Relaxed structures: amorphous B63Ca37 oxide

A learned potential made each cell by melting and quenching, and DFT then relaxed it at 0 K.

A cell of the glass, with its volume free (B26Ca16O55), relaxed in r2SCAN+rVV10:
97
Lattice="10.4082 0 0 0 10.4082 0 0 0 10.4082" pbc="T T T"
O 4.394 4.33 0.002
O 8.388 10.067 0.031
O 6.079 7.443 0.256
O 1.925 2.562 0.577
O 0.232 7.467 0.555
O 2.174 8.915 0.559
Ca 4.554 9.368 0.606
O 5.806 1.063 0.723
O 0.331 5.107 0.67
B 10.228 6.249 1.106
Ca 10.113 2.946 1.329
Ca 6.148 3.688 1.344
B 1.253 8.153 1.417
Ca 2.55 4.589 1.588
B 6.431 7.406 1.568
B 5.422 1.24 2.005
O 8.242 4.2 2.025
B 8.095 5.512 2.091
O 6.838 6.115 2.064
O 9.206 6.409 2.075
O 1.991 7.052 2.093
O 9.946 0.727 2.19
Ca 7.728 0.081 2.265
O 4.187 0.682 2.333
O 6.388 8.554 2.285
O 0.681 8.977 2.467
O 6.272 1.829 2.876
B 3.134 7.312 2.887
B 0.048 10.121 2.894
O 4.421 3.875 2.996
O 3.837 6.116 3.043
O 0.865 3.983 3.215
O 3.586 8.508 3.231
B 3.838 0.681 3.675
B 4.35 5.024 3.703
O 2.531 1.121 3.946
Ca 0.124 6.07 4.124
B 0.372 3.171 4.172
O 9.44 2.904 4.348
O 10.269 10.022 4.319
O 7.871 9.708 4.384
Ca 5.667 8.727 4.5
O 4.653 0.394 4.681
B 9.085 9.457 4.826
Ca 5.448 2.701 4.893
Ca 2.123 9.301 4.947
B 2.413 2.036 5
O 4.693 4.996 5.038
O 1.168 2.602 5.142
B 8.635 3.762 5.071
O 1.803 7.134 5.053
O 8.823 5.076 5.154
O 6.28 6.786 5.224
O 7.56 3.127 5.708
O 3.379 2.434 5.839
B 5.656 5.741 5.791
O 9.329 8.438 5.799
B 1.789 6.55 6.273
O 3.954 8.761 6.358
O 1.012 5.462 6.531
Ca 7.987 6.543 6.738
O 1.837 0.287 6.813
B 7.396 2.256 6.784
O 6.158 1.749 6.989
O 5.973 5.257 7.008
B 9.788 8.772 7.091
Ca 4.126 0.59 7.167
Ca 1.882 3.486 7.217
B 0.64 0.594 7.328
B 3.659 7.87 7.321
O 2.498 7.097 7.368
O 9.992 10.105 7.356
O 8.415 1.901 7.628
O 0.398 1.865 7.882
O 9.848 7.78 7.981
O 6.873 8.094 8.061
O 4.53 7.69 8.394
B 5.675 8.598 8.394
B 9.542 2.32 8.463
O 9.528 3.763 8.683
Ca 0.645 6.005 8.843
O 5.392 9.859 8.827
O 2.532 4.757 8.997
O 3.399 2.542 9.085
Ca 5.789 5.741 9.114
O 8.338 5.747 9.112
Ca 6.895 1.204 9.211
B 8.333 4.372 9.177
B 3.466 3.944 9.499
O 7.25 3.685 9.643
O 9.368 1.685 9.828
Ca 8.368 7.941 9.759
O 2.631 0.499 9.899
B 2.589 1.893 10.049
O 0.347 10.129 10.082
B 9.527 0.338 10.159
B 1.664 10.016 10.324

A cell of the glass, with its volume free (B26Ca16O55), relaxed in r2SCAN+rVV10:
97
Lattice="10.3636 0 0 0 10.3636 0 0 0 10.3636" pbc="T T T"
Ca 1.376 0.671 0.112
Ca 9.188 5.37 0.163
O 9.57 0.504 0.538
O 3.844 0.874 0.523
O 8.086 3.35 0.542
O 4.078 6.389 0.619
O 4.893 4.153 0.768
B 3.866 4.999 0.872
B 1.324 7.403 1.009
O 1.564 8.726 1.043
O 2.588 4.606 1.136
B 0.491 3.315 1.156
Ca 3.856 8.871 1.251
O 7.82 9.536 1.306
Ca 6.321 5.975 1.49
O 5.951 8.228 1.477
B 9.009 10.24 1.547
B 7.569 3.031 1.717
O 0.349 4.55 1.769
O 0.792 2.237 1.968
O 8.518 6.542 2.036
O 1.509 6.627 2.121
B 6.918 8.895 2.12
O 7.408 1.72 2.199
B 1.628 5.167 2.178
Ca 4.536 2.229 2.268
O 7.02 4.023 2.529
O 9.598 10.06 2.82
O 3.954 10.21 3.077
B 1.219 2.127 3.27
B 8.297 6.699 3.348
O 2.523 1.681 3.354
O 2.161 4.739 3.444
B 7.091 1.359 3.518
O 6.933 8.953 3.507
B 2.771 0.269 3.565
O 6.841 6.627 3.746
B 6.714 4.144 3.899
Ca 0.711 8.093 3.89
O 5.907 1.6 4.073
O 5.325 4.273 4.075
B 9.147 10.314 4.108
B 6.344 7.846 4.191
O 8.086 0.831 4.336
O 0.377 2.151 4.336
O 9.118 6.967 4.38
O 1.954 9.948 4.359
B 2.583 5.485 4.52
O 7.678 4.1 4.805
O 2.258 6.738 4.86
O 9.669 9.675 5.173
O 5.578 8.075 5.253
B 10.182 2.848 5.415
B 4.754 4.276 5.366
O 3.488 4.863 5.442
Ca 4.51 10.341 5.452
O 0.221 4.176 5.574
Ca 7.173 2.346 6.107
Ca 1.034 0.554 6.248
Ca 8.798 5.574 6.167
Ca 7.733 9.045 6.322
O 3.137 1.559 6.447
O 9.497 2.206 6.36
O 5.394 3.869 6.45
Ca 3.892 6.971 6.547
B 0.864 4.314 6.822
O 6.202 0.296 6.88
O 3.272 9.102 6.88
O 1.649 3.243 7.242
B 2.921 2.489 7.378
O 7.489 7.141 7.537
O 0.594 5.367 7.592
B 6.135 0.894 8.101
B 2.832 9.137 8.124
O 7.89 4.838 8.163
O 0.309 0.221 8.425
O 6.797 2.049 8.359
O 8.372 9.945 8.364
O 3.554 2.767 8.547
B 7.493 6.117 8.461
O 1.963 8.102 8.524
B 9.678 9.672 8.594
Ca 5.564 3.918 8.736
O 4.019 5.782 8.66
O 9.969 8.332 8.989
O 3.016 10.184 9.029
O 5.404 0.301 9.15
Ca 2.064 4.5 9.144
Ca 8.94 1.948 9.161
B 0.832 7.783 9.173
O 4.611 8.025 9.353
B 4.114 0.463 9.63
B 4.265 6.759 9.574
Ca 6.827 8.64 9.574
O 7.163 6.374 9.795
O 0.429 3.144 10.179
O 0.901 6.763 10.171

A cell of the glass, with its volume free (B28Ca16O58), relaxed in r2SCAN+rVV10:
102
Lattice="10.6837 0 0 0 10.6837 0 0 0 10.6837" pbc="T T T"
B 1.888 5.642 0.101
O 8.866 6.929 0.218
B 7.577 7.115 0.53
B 5.874 2.998 0.629
O 6.002 10.537 0.628
O 6.115 4.354 0.763
O 3.515 8.164 0.863
Ca 1.235 8.532 1.141
O 0.06 10.516 1.227
O 10.084 2.925 1.295
B 6.707 0.751 1.445
O 6.586 2.153 1.402
O 2.11 6.282 1.406
B 3.366 6.999 1.55
O 7.156 7.793 1.638
Ca 9.969 5.352 1.751
Ca 8.872 9.329 1.921
B 0.826 0.369 2.147
B 0.445 2.92 2.17
Ca 5.272 8.94 2.193
O 7.554 0.342 2.377
O 4.251 6.583 2.457
O 10.291 7.542 2.528
O 1.016 1.661 2.602
O 0.952 4.027 2.747
O 1.863 10.19 2.745
Ca 6.404 5.948 2.845
O 3.964 2.993 3.24
O 8.281 4.619 3.169
Ca 8.394 2.174 3.518
Ca 2.832 5.012 3.464
B 0.196 7.536 3.742
O 1.593 8.06 3.748
O 4.898 10.494 3.754
Ca 3.031 1.133 3.928
B 5.037 3.461 3.902
B 1.861 9.419 3.935
O 9.727 10.12 3.959
O 5.112 4.761 4.227
O 6.632 8.898 4.247
O 6.096 2.593 4.349
B 6.046 10.101 4.423
B 8.228 4.898 4.52
O 10.45 7.069 4.905
O 7.552 5.998 4.983
B 5.782 1.518 5.146
O 2.21 9.944 5.104
O 6.64 0.464 5.218
B 9.841 10.512 5.217
O 8.737 3.883 5.331
Ca 8.373 8.082 5.458
O 9.63 1.178 5.607
O 4.563 1.561 5.838
O 3.995 7.259 5.76
O 0.938 4.135 6.138
Ca 1.746 7.8 6.139
O 2.401 2.237 6.221
O 10.049 9.588 6.232
B 3.759 2.615 6.327
Ca 5.612 5.451 6.283
B 4.746 7.999 6.553
O 5.047 9.359 6.729
O 4.143 3.784 6.792
B 8.764 3.946 6.767
B 1.501 3.147 6.911
B 0.307 5.15 6.907
B 9.575 1.482 6.969
O 7.375 4.214 7.25
Ca 3.182 10.595 7.237
O 9.65 5.014 7.291
O 9.189 2.705 7.419
O 0.982 6.183 7.398
O 5.614 7.436 7.559
O 7.376 9.107 7.594
B 10.326 9.897 7.656
O 9.957 0.6 7.934
B 5.971 8.935 7.859
O 1.055 9.647 7.875
O 1.342 3.052 8.235
O 2.946 8.451 8.231
B 7.071 4.392 8.54
O 9.533 8.962 8.472
O 3.957 1.428 8.658
B 1.699 8.692 8.713
B 8.226 9.351 8.665
Ca 3.462 3.7 8.985
O 5.791 4.764 8.977
Ca 10.147 6.705 9.079
O 6.276 0.953 9.226
O 5.576 9.32 9.188
B 5.06 1.548 9.394
Ca 10.181 3.117 9.641
Ca 4.393 7.32 9.566
O 7.866 4.462 9.665
O 1.099 8.083 9.738
O 7.806 9.871 9.845
B 6.405 10.34 9.872
O 3.015 5.554 10.053
B 6.535 5.072 10.276
O 4.941 2.566 10.408
O 0.634 5.185 10.499
O 6.535 6.471 10.49
